Relaxed structures from a DFT study of these cases:
- tetrakis(dimethylamido)molybdenum adsorbed on Cu2O(100) with 5.6 bridging OH per nm² (a model of copper's native oxide)
- the reaction O-H* + Mo(NMe2)4 → O-Mo(NMe2)3* + HNMe2 (Mo(NMe2)4 = tetrakis(dimethylamido)molybdenum) on Cu2O(100) with 5.6 bridging OH per nm² (a model of copper's native oxide)
- the reaction Mo(NMe2)4 → Mo(NMe2)3* + NMe2* (with further changes of bonds; Mo(NMe2)4 = tetrakis(dimethylamido)molybdenum) on Cu2O(100) with 5.6 bridging OH per nm² (a model of copper's native oxide)

They can include metastable forms and reference structures, such as a clean host or a free molecule. Learned potentials proposed many of the starting structures, and made any amorphous part.

A slab (C6Cu64H33MoN3O40), relaxed in r2SCAN+rVV10 with the first 56 atoms held:
147
Lattice="11.9648 0 0 0 11.9648 0 0 0 32.5" pbc="T T F"
H 2.984 0.804 6.008
H 8.967 0.816 6.012
H 5.975 3.802 6.002
H 11.955 3.81 6.005
H 2.991 6.791 6.003
H 8.97 6.787 6
H -0.001 9.783 6.015
H 5.982 9.79 6.003
O 5.976 2.989 6.521
O 11.957 2.994 6.521
O 2.989 5.976 6.522
O 8.971 5.975 6.521
O 5.98 8.975 6.521
O 11.962 8.967 6.53
O 2.984 11.954 6.526
O 8.966 11.963 6.525
Cu 1.565 0.014 7.71
Cu 4.402 0.014 7.711
Cu 7.549 0.019 7.712
Cu 10.384 0.017 7.71
Cu 1.411 3.013 7.706
Cu 4.558 3.011 7.706
Cu 7.394 3.013 7.707
Cu 10.54 3.014 7.707
Cu 1.57 6.001 7.706
Cu 4.406 5.999 7.708
Cu 7.552 5.999 7.706
Cu 10.388 6.001 7.708
Cu 1.416 8.988 7.714
Cu 4.563 8.997 7.706
Cu 7.397 8.995 7.708
Cu 10.542 8.988 7.713
O 5.975 0.001 8.656
O 2.984 2.988 8.651
O 8.967 2.99 8.653
O 5.98 5.982 8.652
O 11.962 5.983 8.652
O 2.992 8.972 8.655
O 8.968 8.971 8.656
O 11.957 11.963 8.655
Cu 2.983 1.487 9.714
Cu 5.978 1.505 9.71
Cu 8.969 1.488 9.714
Cu 11.958 1.503 9.708
Cu 2.985 4.491 9.708
Cu 5.98 4.481 9.716
Cu 8.97 4.493 9.71
Cu 11.96 4.482 9.714
Cu 2.989 7.469 9.715
Cu 5.978 7.486 9.708
Cu 8.969 7.469 9.718
Cu 11.961 7.485 9.71
Cu 2.986 10.476 9.71
Cu 5.977 10.464 9.718
Cu 8.969 10.476 9.71
Cu 11.958 10.46 9.715
O 6.019 2.989 10.794
O 11.949 2.989 10.789
O 2.984 5.977 10.788
O 8.985 5.979 10.795
O 5.933 8.971 10.792
O 11.943 8.97 10.79
O 3.045 11.961 10.787
O 8.94 11.964 10.785
Cu 10.457 0.012 11.818
Cu 1.497 2.968 11.839
Cu 10.433 8.948 11.843
Cu 1.541 11.962 11.836
Cu 4.524 2.97 11.861
Cu 7.499 3.028 11.889
Cu 10.474 3.023 11.891
Cu 1.501 5.952 11.873
Cu 4.482 5.964 11.854
Cu 7.495 5.982 11.869
Cu 10.475 5.954 11.875
Cu 1.462 8.96 11.873
Cu 4.444 8.963 11.875
Cu 7.423 8.954 11.866
Cu 4.52 11.954 11.887
Cu 7.479 11.953 11.895
O 0.013 0.019 12.848
O 3.007 2.945 12.895
O 0.009 5.914 12.944
O 5.985 5.964 12.914
O 8.932 8.944 12.908
O 2.948 8.955 12.949
O 8.987 3.078 12.974
O 6 11.947 12.983
Cu 3.02 4.513 13.85
Cu 11.893 7.529 13.819
Cu 11.941 10.441 13.834
Cu 9.036 10.541 13.812
Cu 3.029 1.388 13.87
Cu 0.077 1.541 13.857
Cu 9.041 1.468 13.852
Cu 6.033 1.57 13.901
Cu 0.071 4.324 13.866
Cu 6.011 4.403 13.878
Cu 3.005 7.357 13.855
Cu 8.987 7.393 13.897
Cu 5.905 7.529 13.87
Cu 5.915 10.358 13.901
Cu 2.994 10.532 13.893
Cu 9.043 4.616 13.981
O 11.849 8.991 14.909
O 9.108 0.01 14.985
O 3.009 5.929 15.041
O 0.115 2.917 15.079
O 6.021 2.996 15.079
O 8.963 6.035 15.144
O 5.794 8.93 15.072
O 3.014 11.954 15.08
H 9.982 0.003 15.4
H 0.969 2.909 15.531
H 3.841 5.931 15.533
H 6.852 3.013 15.57
H 6.572 8.913 15.644
H 3.849 11.949 15.565
H 9.716 6.163 15.765
H 0.63 5.813 16.157
H 2.227 7.965 16.45
H 8.124 9.858 16.454
H 8.533 8.124 16.638
Mo 11.515 8.459 16.709
H 11.443 4.615 16.766
C 11.937 5.567 16.998
C 8.606 9.109 17.104
N 10.959 6.629 17.216
H 2.948 9.382 17.217
N 10.003 9.47 17.323
C 2.315 8.504 17.402
H 9.443 11.512 17.407
H 0.603 5.414 17.887
N 1 8.897 17.89
C 10.079 10.792 17.938
H 11.108 11.153 17.93
H 2.835 7.845 18.11
H 8.049 9.092 18.053
H 9.62 5.381 18.265
C 10.162 6.326 18.401
H 9.436 7.115 18.59
H 9.728 10.761 18.98
C 1.053 9.501 19.206
H 1.609 10.449 19.184
H 10.794 6.216 19.294
H 0.047 9.697 19.571
H 1.56 8.841 19.924

A slab (C6Cu64H33MoN3O40), relaxed in r2SCAN+rVV10 with the first 56 atoms held:
147
Lattice="11.9648 0 0 0 11.9648 0 0 0 32.5" pbc="T T F"
H 2.984 0.804 6.008
H 8.967 0.816 6.012
H 5.975 3.802 6.002
H 11.955 3.81 6.005
H 2.991 6.791 6.003
H 8.97 6.787 6
H -0.001 9.783 6.015
H 5.982 9.79 6.003
O 5.976 2.989 6.521
O 11.957 2.994 6.521
O 2.989 5.976 6.522
O 8.971 5.975 6.521
O 5.98 8.975 6.521
O 11.962 8.967 6.53
O 2.984 11.954 6.526
O 8.966 11.963 6.525
Cu 1.565 0.014 7.71
Cu 4.402 0.014 7.711
Cu 7.549 0.019 7.712
Cu 10.384 0.017 7.71
Cu 1.411 3.013 7.706
Cu 4.558 3.011 7.706
Cu 7.394 3.013 7.707
Cu 10.54 3.014 7.707
Cu 1.57 6.001 7.706
Cu 4.406 5.999 7.708
Cu 7.552 5.999 7.706
Cu 10.388 6.001 7.708
Cu 1.416 8.988 7.714
Cu 4.563 8.997 7.706
Cu 7.397 8.995 7.708
Cu 10.542 8.988 7.713
O 5.975 0.001 8.656
O 2.984 2.988 8.651
O 8.967 2.99 8.653
O 5.98 5.982 8.652
O 11.962 5.983 8.652
O 2.992 8.972 8.655
O 8.968 8.971 8.656
O 11.957 11.963 8.655
Cu 2.983 1.487 9.714
Cu 5.978 1.505 9.71
Cu 8.969 1.488 9.714
Cu 11.958 1.503 9.708
Cu 2.985 4.491 9.708
Cu 5.98 4.481 9.716
Cu 8.97 4.493 9.71
Cu 11.96 4.482 9.714
Cu 2.989 7.469 9.715
Cu 5.978 7.486 9.708
Cu 8.969 7.469 9.718
Cu 11.961 7.485 9.71
Cu 2.986 10.476 9.71
Cu 5.977 10.464 9.718
Cu 8.969 10.476 9.71
Cu 11.958 10.46 9.715
O 6.019 2.989 10.794
O 11.949 2.989 10.789
O 2.985 5.977 10.788
O 8.986 5.979 10.795
O 5.934 8.971 10.792
O 11.941 8.97 10.791
O 3.044 11.961 10.788
O 8.942 11.964 10.785
Cu 10.458 0.013 11.82
Cu 1.496 2.969 11.84
Cu 10.431 8.948 11.842
Cu 1.541 11.963 11.837
Cu 4.524 2.971 11.86
Cu 7.499 3.028 11.888
Cu 10.475 3.022 11.891
Cu 1.503 5.95 11.874
Cu 4.484 5.965 11.853
Cu 7.496 5.982 11.87
Cu 10.476 5.952 11.875
Cu 1.46 8.961 11.873
Cu 4.445 8.964 11.875
Cu 7.423 8.955 11.867
Cu 4.52 11.955 11.886
Cu 7.48 11.954 11.894
O 0.014 0.022 12.851
O 3.007 2.947 12.894
O 0.011 5.909 12.944
O 5.986 5.965 12.915
O 8.931 8.945 12.91
O 2.947 8.957 12.947
O 8.987 3.076 12.974
O 6.001 11.947 12.981
Cu 3.023 4.514 13.849
Cu 11.889 7.526 13.815
Cu 11.937 10.445 13.835
Cu 9.032 10.542 13.814
Cu 3.033 1.39 13.868
Cu 0.077 1.544 13.862
Cu 9.039 1.469 13.854
Cu 6.034 1.571 13.9
Cu 0.071 4.323 13.872
Cu 6.011 4.403 13.878
Cu 3.007 7.357 13.851
Cu 8.991 7.393 13.897
Cu 5.907 7.53 13.871
Cu 5.916 10.359 13.9
Cu 2.995 10.533 13.891
Cu 9.052 4.614 13.981
O 11.827 8.989 14.901
O 9.102 0.011 14.988
O 3.013 5.93 15.039
O 0.116 2.917 15.086
O 6.021 2.997 15.079
O 8.976 6.033 15.144
O 5.793 8.932 15.072
O 3.021 11.956 15.078
H 9.973 0.003 15.407
H 0.971 2.91 15.536
H 3.845 5.933 15.531
H 6.853 3.015 15.569
H 6.57 8.917 15.645
H 3.858 11.949 15.559
H 9.732 6.161 15.763
H 0.642 5.808 16.179
H 2.22 7.954 16.414
H 8.13 9.86 16.453
H 8.54 8.126 16.63
Mo 11.517 8.46 16.707
H 11.458 4.613 16.799
C 11.948 5.57 17.021
C 8.61 9.109 17.102
H 2.953 9.385 17.145
N 10.967 6.631 17.225
N 10.006 9.471 17.326
C 2.325 8.509 17.355
H 9.442 11.512 17.425
H 0.612 5.429 17.914
N 1.019 8.908 17.863
C 10.081 10.789 17.949
H 11.108 11.152 17.943
H 8.05 9.087 18.048
H 2.86 7.861 18.063
H 9.613 5.382 18.253
C 10.151 6.328 18.398
H 9.422 7.116 18.574
H 9.731 10.749 18.991
H 1.656 10.473 19.126
C 1.098 9.527 19.17
H 10.77 6.219 19.3
H 0.099 9.731 19.552
H 1.615 8.874 19.885

A slab (Cu64H16O40), relaxed in r2SCAN+rVV10 with the first 56 atoms held:
120
Lattice="11.9648 0 0 0 11.9648 0 0 0 32.5" pbc="T T F"
H 2.984 0.804 6.008
H 8.967 0.816 6.012
H 5.975 3.802 6.002
H 11.955 3.81 6.005
H 2.991 6.791 6.003
H 8.97 6.787 6
H -0.001 9.783 6.015
H 5.982 9.79 6.003
O 5.976 2.989 6.521
O 11.957 2.994 6.521
O 2.989 5.976 6.522
O 8.971 5.975 6.521
O 5.98 8.975 6.521
O 11.962 8.967 6.53
O 2.984 11.954 6.526
O 8.966 11.963 6.525
Cu 1.565 0.014 7.71
Cu 4.402 0.014 7.711
Cu 7.549 0.019 7.712
Cu 10.384 0.017 7.71
Cu 1.411 3.013 7.706
Cu 4.558 3.011 7.706
Cu 7.394 3.013 7.707
Cu 10.54 3.014 7.707
Cu 1.57 6.001 7.706
Cu 4.406 5.999 7.708
Cu 7.552 5.999 7.706
Cu 10.388 6.001 7.708
Cu 1.416 8.988 7.714
Cu 4.563 8.997 7.706
Cu 7.397 8.995 7.708
Cu 10.542 8.988 7.713
O 5.975 0.001 8.656
O 2.984 2.988 8.651
O 8.967 2.99 8.653
O 5.98 5.982 8.652
O 11.962 5.983 8.652
O 2.992 8.972 8.655
O 8.968 8.971 8.656
O 11.957 11.963 8.655
Cu 2.983 1.487 9.714
Cu 5.978 1.505 9.71
Cu 8.969 1.488 9.714
Cu 11.958 1.503 9.708
Cu 2.985 4.491 9.708
Cu 5.98 4.481 9.716
Cu 8.97 4.493 9.71
Cu 11.96 4.482 9.714
Cu 2.989 7.469 9.715
Cu 5.978 7.486 9.708
Cu 8.969 7.469 9.718
Cu 11.961 7.485 9.71
Cu 2.986 10.476 9.71
Cu 5.977 10.464 9.718
Cu 8.969 10.476 9.71
Cu 11.958 10.46 9.715
O -0.001 2.99 10.789
O 5.982 2.99 10.792
O 2.985 5.977 10.789
O 8.96 5.978 10.793
O 5.985 8.97 10.791
O 11.959 8.97 10.793
O 2.984 11.962 10.792
O 8.97 11.962 10.792
Cu 1.492 2.981 11.863
Cu 4.493 2.981 11.869
Cu 7.475 2.986 11.865
Cu 10.475 2.987 11.868
Cu 1.492 5.977 11.861
Cu 4.476 5.976 11.864
Cu 7.471 5.975 11.872
Cu 10.456 5.976 11.862
Cu 1.49 8.971 11.864
Cu 4.495 8.971 11.867
Cu 7.476 8.966 11.867
Cu 10.471 8.966 11.873
Cu 1.495 11.96 11.87
Cu 4.479 11.96 11.863
Cu 7.48 11.962 11.869
Cu 10.462 11.96 11.865
O 2.992 2.976 12.929
O 8.975 2.985 12.929
O 5.971 5.975 12.934
O 11.957 5.978 12.924
O 2.993 8.975 12.925
O 8.972 8.965 12.937
O 5.978 11.961 12.928
O 11.96 11.96 12.932
Cu 2.997 1.406 13.881
Cu 8.98 1.414 13.878
Cu 0.001 1.569 13.878
Cu 5.989 1.568 13.878
Cu 0.004 4.404 13.873
Cu 5.987 4.403 13.881
Cu 2.965 4.553 13.868
Cu 8.984 4.556 13.879
Cu 2.966 7.398 13.867
Cu 8.983 7.391 13.883
Cu 5.986 7.549 13.878
Cu 0.005 7.551 13.873
Cu 0.001 10.386 13.879
Cu 5.987 10.389 13.877
Cu 2.998 10.544 13.879
Cu 8.98 10.539 13.88
O 2.908 5.977 15.047
O 5.955 2.984 15.065
O 11.931 2.988 15.062
O 8.95 5.973 15.066
O 5.952 8.97 15.061
O 11.932 8.967 15.062
O 2.96 11.956 15.071
O 8.944 11.96 15.063
H 0.773 2.989 15.592
H 6.763 2.985 15.593
H 3.7 5.977 15.598
H 9.758 5.974 15.594
H 0.774 8.967 15.593
H 6.758 8.97 15.591
H 3.767 11.956 15.6
H 9.751 11.96 15.594

A slab (C8Cu64H40MoN4O40), relaxed in r2SCAN+rVV10 with the first 56 atoms held:
157
Lattice="11.9648 0 0 0 11.9648 0 0 0 32.5" pbc="T T F"
H 2.984 0.804 6.008
H 8.967 0.816 6.012
H 5.975 3.802 6.002
H 11.955 3.81 6.005
H 2.991 6.791 6.003
H 8.97 6.787 6
H -0.001 9.783 6.015
H 5.982 9.79 6.003
O 5.976 2.989 6.521
O 11.957 2.994 6.521
O 2.989 5.976 6.522
O 8.971 5.975 6.521
O 5.98 8.975 6.521
O 11.962 8.967 6.53
O 2.984 11.954 6.526
O 8.966 11.963 6.525
Cu 1.565 0.014 7.71
Cu 4.402 0.014 7.711
Cu 7.549 0.019 7.712
Cu 10.384 0.017 7.71
Cu 1.411 3.013 7.706
Cu 4.558 3.011 7.706
Cu 7.394 3.013 7.707
Cu 10.54 3.014 7.707
Cu 1.57 6.001 7.706
Cu 4.406 5.999 7.708
Cu 7.552 5.999 7.706
Cu 10.388 6.001 7.708
Cu 1.416 8.988 7.714
Cu 4.563 8.997 7.706
Cu 7.397 8.995 7.708
Cu 10.542 8.988 7.713
O 5.975 0.001 8.656
O 2.984 2.988 8.651
O 8.967 2.99 8.653
O 5.98 5.982 8.652
O 11.962 5.983 8.652
O 2.992 8.972 8.655
O 8.968 8.971 8.656
O 11.957 11.963 8.655
Cu 2.983 1.487 9.714
Cu 5.978 1.505 9.71
Cu 8.969 1.488 9.714
Cu 11.958 1.503 9.708
Cu 2.985 4.491 9.708
Cu 5.98 4.481 9.716
Cu 8.97 4.493 9.71
Cu 11.96 4.482 9.714
Cu 2.989 7.469 9.715
Cu 5.978 7.486 9.708
Cu 8.969 7.469 9.718
Cu 11.961 7.485 9.71
Cu 2.986 10.476 9.71
Cu 5.977 10.464 9.718
Cu 8.969 10.476 9.71
Cu 11.958 10.46 9.715
O 9.037 0 10.794
O 6.041 2.989 10.788
O 11.955 2.99 10.784
O 2.961 5.977 10.804
O 8.972 5.975 10.8
O 5.874 8.97 10.777
O 11.961 8.971 10.791
O 2.984 11.962 10.785
Cu 4.502 0.004 11.82
Cu 4.531 3 11.832
Cu 4.474 5.95 11.834
Cu 7.454 5.963 11.849
Cu 7.394 8.971 11.796
Cu 10.423 8.971 11.801
Cu 7.529 11.954 11.846
Cu 10.53 0.008 11.883
Cu 1.474 3.03 11.857
Cu 7.533 2.972 11.868
Cu 10.493 2.982 11.89
Cu 1.458 6.009 11.855
Cu 10.468 5.989 11.879
Cu 4.43 8.915 11.915
Cu 1.459 8.989 11.902
Cu 1.532 11.946 11.907
O 8.898 8.993 12.831
O 3.006 3.008 12.852
O 5.947 5.938 12.917
O 6.005 11.954 12.877
O 9.011 2.959 12.973
O -0.001 6.021 12.96
O 2.943 8.978 12.987
O 0.055 11.954 12.986
Cu 3.158 1.433 13.805
Cu 6.102 4.329 13.817
Cu 8.858 7.417 13.794
Cu 6.079 7.553 13.796
Cu 6.04 10.377 13.829
Cu 8.897 10.546 13.834
Cu 9 1.376 13.909
Cu 6.126 1.541 13.85
Cu 0.011 1.583 13.9
Cu 11.934 4.447 13.897
Cu 8.932 4.561 13.874
Cu 11.638 7.589 13.899
Cu 11.604 10.379 13.85
Cu 3.185 10.567 13.876
Cu 3.43 4.071 14.28
Cu 2.341 7.882 14.323
O 3.322 0.05 15.026
O 8.759 6.009 15.01
O 6.062 8.956 15.018
O 11.065 9.004 14.956
O 6.252 2.935 15.062
O 0.035 3.018 15.075
O 8.889 11.923 15.094
H 4.212 0.074 15.402
H 7.148 2.932 15.426
H 6.902 8.964 15.495
H 11.184 3.006 15.592
H 9.532 6.07 15.586
H 9.707 11.843 15.602
O 1.827 6.901 15.738
H 4.793 6.47 15.757
H 11.531 9.089 15.834
N 3.554 4.79 16.028
H 2.743 5.435 16.048
H 1.675 10.617 16.162
H 5.624 5.021 16.372
C 4.709 5.611 16.427
H 0.125 11.419 16.43
H 2.415 3.164 16.736
H 3.838 9.085 16.751
H 4.176 2.985 16.908
C 0.897 10.789 16.909
C 3.342 3.683 16.982
H 10.739 5.614 17
H 10.504 7.385 17.073
Mo 1.467 7.877 17.278
H 4.566 5.978 17.45
N 0.344 9.53 17.386
C 10.817 6.509 17.645
H 1.333 11.381 17.727
H 5.005 8.359 17.845
C 4.055 8.909 17.814
H 10.439 10.342 17.948
H 3.284 4.069 18.007
N 0.221 6.658 18.111
H 0.569 4.571 18.169
H 4.212 9.886 18.292
N 2.978 8.159 18.447
C 11.286 9.794 18.391
H 10.111 6.364 18.476
C 0.629 5.457 18.822
H 10.912 8.864 18.816
H 1.657 5.559 19.168
H 11.677 10.411 19.211
H 11.948 5.268 19.691
C 3.21 7.929 19.855
H 4.099 7.3 20.017
H 2.348 7.433 20.301
H 3.379 8.873 20.393

A slab (C8Cu64H40MoN4O40), relaxed in r2SCAN+rVV10 with the first 56 atoms held:
157
Lattice="11.9648 0 0 0 11.9648 0 0 0 32.5" pbc="T T F"
H 2.984 0.804 6.008
H 8.967 0.816 6.012
H 5.975 3.802 6.002
H 11.955 3.81 6.005
H 2.991 6.791 6.003
H 8.97 6.787 6
H -0.001 9.783 6.015
H 5.982 9.79 6.003
O 5.976 2.989 6.521
O 11.957 2.994 6.521
O 2.989 5.976 6.522
O 8.971 5.975 6.521
O 5.98 8.975 6.521
O 11.962 8.967 6.53
O 2.984 11.954 6.526
O 8.966 11.963 6.525
Cu 1.565 0.014 7.71
Cu 4.402 0.014 7.711
Cu 7.549 0.019 7.712
Cu 10.384 0.017 7.71
Cu 1.411 3.013 7.706
Cu 4.558 3.011 7.706
Cu 7.394 3.013 7.707
Cu 10.54 3.014 7.707
Cu 1.57 6.001 7.706
Cu 4.406 5.999 7.708
Cu 7.552 5.999 7.706
Cu 10.388 6.001 7.708
Cu 1.416 8.988 7.714
Cu 4.563 8.997 7.706
Cu 7.397 8.995 7.708
Cu 10.542 8.988 7.713
O 5.975 0.001 8.656
O 2.984 2.988 8.651
O 8.967 2.99 8.653
O 5.98 5.982 8.652
O 11.962 5.983 8.652
O 2.992 8.972 8.655
O 8.968 8.971 8.656
O 11.957 11.963 8.655
Cu 2.983 1.487 9.714
Cu 5.978 1.505 9.71
Cu 8.969 1.488 9.714
Cu 11.958 1.503 9.708
Cu 2.985 4.491 9.708
Cu 5.98 4.481 9.716
Cu 8.97 4.493 9.71
Cu 11.96 4.482 9.714
Cu 2.989 7.469 9.715
Cu 5.978 7.486 9.708
Cu 8.969 7.469 9.718
Cu 11.961 7.485 9.71
Cu 2.986 10.476 9.71
Cu 5.977 10.464 9.718
Cu 8.969 10.476 9.71
Cu 11.958 10.46 9.715
O 2.97 0 10.786
O 0.042 2.986 10.789
O 6 2.989 10.79
O 2.953 5.979 10.794
O 8.848 5.977 10.784
O 0.066 8.97 10.796
O 5.982 8.97 10.79
O 8.995 11.962 10.795
Cu 1.428 5.985 11.835
Cu 10.354 5.96 11.823
Cu 7.492 8.969 11.842
Cu 10.52 8.968 11.842
Cu 4.468 11.956 11.845
Cu 1.541 3.045 11.859
Cu 7.503 2.959 11.855
Cu 10.508 2.951 11.85
Cu 4.529 3.074 11.884
Cu 4.39 5.988 11.943
Cu 7.366 5.972 11.881
Cu 4.523 8.935 11.906
Cu 1.559 8.951 11.886
Cu 1.502 11.931 11.887
Cu 7.492 11.948 11.856
Cu 10.49 11.919 11.874
O 9.012 2.932 12.915
O 3.033 3.181 12.94
O 11.856 5.946 12.865
O 9.009 8.973 12.888
O 5.972 11.936 12.896
O 5.893 5.963 12.995
O 3.046 8.92 12.992
O 0.015 11.878 12.962
Cu 3.014 1.556 13.795
Cu 11.889 4.335 13.776
Cu 8.952 4.523 13.838
Cu 8.956 7.393 13.83
Cu 11.862 7.554 13.783
Cu 3.013 10.581 13.802
Cu 9.05 1.361 13.87
Cu 0.041 1.508 13.867
Cu 6.108 1.527 13.855
Cu 6.144 4.353 13.859
Cu 2.666 4.716 13.914
Cu 2.673 7.367 13.916
Cu 6.127 7.556 13.883
Cu 0.094 10.318 13.936
Cu 6.107 10.383 13.864
Cu 9.04 10.529 13.865
O 3.013 0.103 14.929
O 6.229 2.928 15.047
O 0.01 2.951 15.024
O 8.842 5.962 15.001
H 1.218 6.058 15.131
O 0.031 8.875 15.069
O 6.228 8.981 15.064
O 9.048 11.924 15.08
O 2.187 6.046 15.183
H 3.833 0.118 15.439
H 7.099 2.904 15.467
H 0.859 2.994 15.484
H 7.102 8.998 15.476
H 9.591 5.961 15.608
H 0.849 8.71 15.608
H 9.882 11.916 15.567
H 4.964 5.526 15.703
H 3.366 3.607 15.753
H 4.041 8.383 16.084
H 3.28 9.965 16.12
H 11.654 6.497 16.282
H 11.265 4.762 16.54
C 3.412 9.037 16.696
C 4.932 5.543 16.811
C 3.433 3.675 16.864
C 11.511 5.715 17.035
N 2.128 8.418 16.982
H 4.246 2.993 17.147
H 5.071 6.587 17.124
H 5.808 4.984 17.167
H 2.499 3.301 17.289
N 3.7 5.007 17.332
H 1.115 10.24 17.325
H 10.639 6.011 17.64
Mo 2.407 6.492 17.602
H 3.968 9.306 17.61
C 1.33 9.29 17.835
N 0.724 5.606 17.884
H 0.375 8.816 18.075
H 0.207 3.691 18.588
H 1.849 9.52 18.777
C 0.459 4.684 18.983
H 4.763 7.352 19.112
N 2.716 7.007 19.457
H 1.34 4.593 19.616
H 11.573 5.011 19.598
C 4.037 7.371 19.927
H 0.736 6.992 20.16
H 4.054 8.376 20.374
C 1.75 7.117 20.535
H 4.388 6.666 20.695
H 1.813 8.101 21.021
H 1.929 6.363 21.316
